Relaxed structures from a DFT study of the reaction NH3(g) + Cl* → NH2* + HCl(g) (exchange with a surface group; the molecule's H atom bonds to the surface group's Cl atom, and the rest of the molecule stays on the surface) at a surface Al atom on otherwise H-covered AlN(0001)

They can include metastable forms and reference structures, such as a clean host or a free molecule. Learned potentials proposed many of the starting structures, and made any amorphous part.

A slab (Al48B3ClF9H20N49), relaxed in r2SCAN+rVV10 with the first 45 atoms held:
130
Lattice="10.7519 0 0 -5.3759 9.3114 0 0 0 25" pbc="T T F"
F 3.006 1.156 6
F 8.248 2.026 6
F -0.502 3.026 6
F -2.37 4.259 6
F 2.872 5.129 6
F 4.874 6.13 6
F 3.006 7.363 6
F -2.504 8.233 6
F -0.502 9.234 6
B 3.584 0 6.457
B -1.792 3.104 6.457
B 3.584 6.208 6.457
H 8.96 0 6.987
H 0.896 1.552 6.987
H 6.272 1.552 6.987
H 3.584 3.104 6.987
H 0.896 4.656 6.987
H 6.272 4.656 6.987
H -1.792 6.208 6.987
H -4.48 7.76 6.987
H 0.896 7.76 6.987
N 3.584 0 7.997
N 8.96 0 7.997
N 0.896 1.552 7.997
N 6.272 1.552 7.997
N -1.792 3.104 7.997
N 3.584 3.104 7.997
N 0.896 4.656 7.997
N 6.272 4.656 7.997
N -1.792 6.208 7.997
N 3.584 6.208 7.997
N -4.48 7.76 7.997
N 0.896 7.76 7.997
Al 1.792 0 8.585
Al 7.168 0 8.585
Al -0.896 1.552 8.585
Al 4.48 1.552 8.585
Al 1.792 3.104 8.585
Al 7.168 3.104 8.585
Al -0.896 4.656 8.585
Al 4.48 4.656 8.585
Al -3.584 6.208 8.585
Al 1.792 6.208 8.585
Al -0.896 7.76 8.585
Al 4.48 7.76 8.585
N 1.788 0 10.475
N -0.893 1.549 10.474
N 4.481 1.557 10.476
N 1.793 3.104 10.462
N 7.163 3.105 10.474
N 4.483 4.649 10.468
N -0.893 4.66 10.475
N -3.585 6.208 10.461
N 1.786 6.206 10.467
N -0.894 7.756 10.474
N 4.484 7.764 10.466
N 1.792 9.31 10.459
Al 3.583 0 11.089
Al 0.897 1.553 11.089
Al 6.273 1.551 11.085
Al -1.792 3.105 11.087
Al 3.585 3.109 11.096
Al 0.899 4.658 11.093
Al 6.267 4.657 11.093
Al -1.793 6.208 11.088
Al 3.584 6.206 11.078
Al 0.898 7.755 11.09
Al 6.269 7.759 11.092
Al 3.585 9.307 11.088
N 3.584 0 13.004
N 6.275 1.549 12.957
N 0.898 1.555 12.965
N -1.794 3.106 12.999
N 3.582 3.11 12.975
N 0.902 4.655 12.968
N 6.265 4.662 12.968
N -1.794 6.209 12.961
N 3.585 6.205 12.963
N 0.901 7.755 12.963
N 6.269 7.758 12.965
N 3.583 9.304 12.958
Al 9.865 1.524 13.567
Al 4.497 1.576 13.567
Al 1.789 3.105 13.612
Al 7.136 3.108 13.571
Al -0.88 4.682 13.573
Al 4.478 4.663 13.605
Al -3.586 6.21 13.606
Al 1.798 6.207 13.597
Al -0.877 7.735 13.574
Al 4.478 7.755 13.592
Al -3.614 9.309 13.579
Al 1.795 9.307 13.599
N 1.783 0.005 15.48
N 9.854 1.542 15.457
N 4.495 1.56 15.465
N 1.791 3.099 15.478
N 7.154 3.107 15.465
N -0.894 4.666 15.468
N 4.474 4.652 15.492
N -3.581 6.212 15.46
N 1.796 6.206 15.468
N -0.888 7.752 15.472
N 4.481 7.756 15.46
N 1.793 9.309 15.451
Al 3.587 0.002 15.746
Al 8.957 3.104 15.733
Al 3.582 6.216 16.041
Al 3.573 3.1 16.097
Al 6.267 7.742 16.143
Al 0.917 7.766 16.139
Al 3.57 9.299 16.138
Al 6.299 1.529 16.164
Al 0.888 1.567 16.177
Al 0.905 4.657 16.154
Al 6.279 4.677 16.157
Al -1.815 6.21 16.168
H 6.351 1.515 17.742
H 0.889 4.699 17.738
H 6.296 4.705 17.741
H -1.801 6.227 17.75
H 0.953 7.748 17.732
H 6.22 7.725 17.735
H 3.575 9.262 17.725
H 0.786 1.537 17.751
N 3.582 6.292 17.997
Cl 3.588 2.971 18.237
H 2.734 6.753 18.337
H 4.385 6.83 18.334
H 3.625 5.36 18.42

A slab (Al48B3F9H19N49), relaxed in r2SCAN+rVV10 with the first 45 atoms held:
128
Lattice="10.7519 0 0 -5.3759 9.3114 0 0 0 25" pbc="T T F"
F 3.006 1.156 6
F 8.248 2.026 6
F -0.502 3.026 6
F -2.37 4.259 6
F 2.872 5.129 6
F 4.874 6.13 6
F 3.006 7.363 6
F -2.504 8.233 6
F -0.502 9.234 6
B 3.584 0 6.457
B -1.792 3.104 6.457
B 3.584 6.208 6.457
H 8.96 0 6.987
H 0.896 1.552 6.987
H 6.272 1.552 6.987
H 3.584 3.104 6.987
H 0.896 4.656 6.987
H 6.272 4.656 6.987
H -1.792 6.208 6.987
H -4.48 7.76 6.987
H 0.896 7.76 6.987
N 3.584 0 7.997
N 8.96 0 7.997
N 0.896 1.552 7.997
N 6.272 1.552 7.997
N -1.792 3.104 7.997
N 3.584 3.104 7.997
N 0.896 4.656 7.997
N 6.272 4.656 7.997
N -1.792 6.208 7.997
N 3.584 6.208 7.997
N -4.48 7.76 7.997
N 0.896 7.76 7.997
Al 1.792 0 8.585
Al 7.168 0 8.585
Al -0.896 1.552 8.585
Al 4.48 1.552 8.585
Al 1.792 3.104 8.585
Al 7.168 3.104 8.585
Al -0.896 4.656 8.585
Al 4.48 4.656 8.585
Al -3.584 6.208 8.585
Al 1.792 6.208 8.585
Al -0.896 7.76 8.585
Al 4.48 7.76 8.585
N 9.855 1.549 10.475
N 4.484 1.557 10.468
N 1.788 3.104 10.458
N 7.166 3.114 10.47
N -0.894 4.667 10.478
N 4.483 4.654 10.473
N -3.582 6.208 10.469
N 1.79 6.209 10.483
N -0.894 7.75 10.464
N 4.485 7.756 10.478
N -3.596 9.309 10.464
N 1.794 9.302 10.455
Al 0.898 1.547 11.087
Al 6.285 1.551 11.063
Al -1.789 3.111 11.085
Al 3.581 3.107 11.078
Al 0.895 4.657 11.091
Al 6.268 4.661 11.098
Al -1.79 6.217 11.111
Al 3.586 6.203 11.102
Al -4.477 7.76 11.101
Al 0.884 7.759 11.1
Al -1.797 9.302 11.066
Al 3.585 9.304 11.083
N 6.307 1.547 12.919
N 3.575 3.101 12.946
N -1.802 9.305 12.942
N 0.899 1.548 12.958
N -1.785 3.118 12.997
N 0.898 4.654 12.967
N 6.258 4.66 12.982
N -1.793 6.227 12.997
N 3.586 6.194 13.029
N -4.473 7.758 12.978
N 0.872 7.765 12.979
N 3.586 9.296 12.953
Al 4.507 1.541 13.485
Al 9.865 1.525 13.549
Al 1.796 0.003 13.603
Al 1.788 3.096 13.595
Al 7.146 3.104 13.558
Al 4.479 4.603 13.611
Al -0.877 4.696 13.588
Al 1.754 6.216 13.582
Al 7.165 6.209 13.634
Al 4.501 7.776 13.589
Al 1.797 9.305 13.591
Al -0.915 7.791 13.654
N 4.577 1.556 15.298
N 9.833 1.537 15.43
N 1.809 9.3 15.444
N 1.778 0.021 15.48
N 1.786 3.084 15.462
N 7.175 3.12 15.452
N -0.872 4.681 15.493
N 1.763 6.219 15.47
N 7.153 6.195 15.495
N 4.486 7.746 15.486
N 4.432 4.578 15.562
N -0.941 7.84 15.562
Al -1.78 3.114 15.724
Al 3.564 6.191 15.759
Al 3.561 0.17 16.073
Al 6.303 1.535 16.057
Al 0.85 1.555 16.136
Al 3.551 2.912 16.076
Al 0.929 4.64 16.168
Al 6.276 4.653 16.191
Al -1.815 6.241 16.2
Al -4.458 7.76 16.171
Al 0.883 7.799 16.178
Al 3.562 9.304 16.159
N 3.398 1.552 17.535
H 6.193 1.568 17.649
H 8.952 0.032 17.739
H 0.668 1.638 17.712
H 1.088 4.624 17.749
H 6.231 4.58 17.775
H -1.799 6.156 17.781
H -4.443 7.786 17.757
H 0.956 7.778 17.761
H 4.266 1.549 18.076
H 2.625 1.55 18.198

A slab (Al48B3ClF9H20N49), relaxed in r2SCAN+rVV10 with the first 45 atoms held:
130
Lattice="10.7519 0 0 -5.3759 9.3114 0 0 0 25" pbc="T T F"
F 3.006 1.156 6
F 8.248 2.026 6
F -0.502 3.026 6
F -2.37 4.259 6
F 2.872 5.129 6
F 4.874 6.13 6
F 3.006 7.363 6
F -2.504 8.233 6
F -0.502 9.234 6
B 3.584 0 6.457
B -1.792 3.104 6.457
B 3.584 6.208 6.457
H 8.96 0 6.987
H 0.896 1.552 6.987
H 6.272 1.552 6.987
H 3.584 3.104 6.987
H 0.896 4.656 6.987
H 6.272 4.656 6.987
H -1.792 6.208 6.987
H -4.48 7.76 6.987
H 0.896 7.76 6.987
N 3.584 0 7.997
N 8.96 0 7.997
N 0.896 1.552 7.997
N 6.272 1.552 7.997
N -1.792 3.104 7.997
N 3.584 3.104 7.997
N 0.896 4.656 7.997
N 6.272 4.656 7.997
N -1.792 6.208 7.997
N 3.584 6.208 7.997
N -4.48 7.76 7.997
N 0.896 7.76 7.997
Al 1.792 0 8.585
Al 7.168 0 8.585
Al -0.896 1.552 8.585
Al 4.48 1.552 8.585
Al 1.792 3.104 8.585
Al 7.168 3.104 8.585
Al -0.896 4.656 8.585
Al 4.48 4.656 8.585
Al -3.584 6.208 8.585
Al 1.792 6.208 8.585
Al -0.896 7.76 8.585
Al 4.48 7.76 8.585
N 1.788 0 10.475
N -0.893 1.548 10.474
N 4.481 1.557 10.476
N 1.793 3.104 10.462
N 7.163 3.105 10.474
N 4.483 4.649 10.468
N -0.893 4.66 10.475
N 1.786 6.206 10.467
N 7.167 6.208 10.461
N -0.894 7.756 10.474
N 4.484 7.764 10.466
N 1.792 9.31 10.459
Al 3.583 0 11.089
Al 0.897 1.553 11.089
Al 6.273 1.551 11.085
Al -1.792 3.105 11.087
Al 3.585 3.109 11.096
Al 0.899 4.658 11.093
Al 6.267 4.657 11.093
Al -1.793 6.208 11.088
Al 3.585 6.206 11.078
Al 0.899 7.756 11.09
Al 6.269 7.759 11.092
Al 3.586 9.307 11.088
N 3.583 0 13.003
N 6.275 1.549 12.958
N 0.897 1.555 12.964
N -1.794 3.105 12.999
N 3.582 3.11 12.975
N 0.902 4.655 12.967
N 6.265 4.662 12.968
N -1.794 6.209 12.961
N 3.585 6.205 12.963
N 0.901 7.756 12.962
N 6.27 7.757 12.966
N 3.583 9.304 12.959
Al 9.865 1.523 13.567
Al 4.497 1.576 13.567
Al 1.789 3.105 13.612
Al 7.136 3.108 13.571
Al -0.88 4.681 13.572
Al 4.478 4.663 13.606
Al -3.585 6.21 13.607
Al 1.798 6.207 13.596
Al -0.877 7.735 13.573
Al 4.478 7.755 13.594
Al -3.614 9.31 13.579
Al 1.795 9.307 13.599
N 1.783 0.005 15.48
N 9.854 1.542 15.457
N 4.495 1.56 15.465
N 1.791 3.099 15.477
N 7.154 3.107 15.465
N -0.893 4.665 15.466
N 4.474 4.653 15.492
N -3.579 6.212 15.463
N 1.795 6.206 15.467
N -0.888 7.753 15.47
N 4.481 7.755 15.462
N 1.793 9.309 15.451
Al 3.587 0.002 15.745
Al 8.957 3.104 15.733
Al 3.58 6.216 16.041
Al 3.573 3.1 16.096
Al 6.267 7.743 16.145
Al 0.915 7.766 16.138
Al 3.57 9.298 16.14
Al 6.299 1.529 16.164
Al 0.888 1.567 16.177
Al 0.905 4.657 16.153
Al 6.279 4.677 16.157
Al -1.811 6.21 16.168
H 6.349 1.517 17.741
H 0.89 4.698 17.737
H 6.294 4.704 17.742
H -1.775 6.227 17.749
H 0.946 7.747 17.73
H 6.225 7.729 17.736
H 3.576 9.262 17.727
H 0.792 1.54 17.752
N 3.563 6.282 18
Cl 3.589 2.97 18.236
H 2.674 6.66 18.338
H 3.683 5.352 18.413
H 4.309 6.885 18.352
